Relaxed surfaces of KScO2 (R-3m)

Miller indices refer to the conventional cell with roughly a = 3.2 Å, c = 18.3 Å. A slab's termination, or an adsorbate's site, needn't be the most stable one. Unless it was free, the lattice is the bulk crystal's, which may come from another functional.

A (1 0 -1 10) slab (7 K, 14 O and 7 Sc atoms), relaxed in r2SCAN:
28
Lattice="3.2134 0 0 0 11.1044 0 0 0 25.5331" pbc="T T F"
K 0 4.64 7.239
O 0 2.248 7.885
Sc 1.607 0.927 8.396
O 0 10.714 8.64
O 1.607 4.552 9.263
K 1.607 8.664 9.471
Sc 0 3.221 9.808
O 1.607 1.844 10.211
O 0 6.965 10.808
Sc 1.607 5.632 11.15
K 0 11.002 11.309
O 0 4.22 11.611
O 1.607 9.242 12.413
K 1.607 2.325 12.767
Sc 0 7.877 12.767
O 1.607 6.512 13.12
O 0 0.429 13.922
K 0 4.752 14.224
Sc 1.607 10.122 14.384
O 0 8.789 14.725
O 1.607 2.805 15.322
Sc 0 1.428 15.725
K 1.607 7.09 16.062
O 1.607 0.097 16.27
O 0 5.04 16.893
Sc 1.607 3.722 17.137
O 0 2.401 17.648
K 0 0.01 18.294
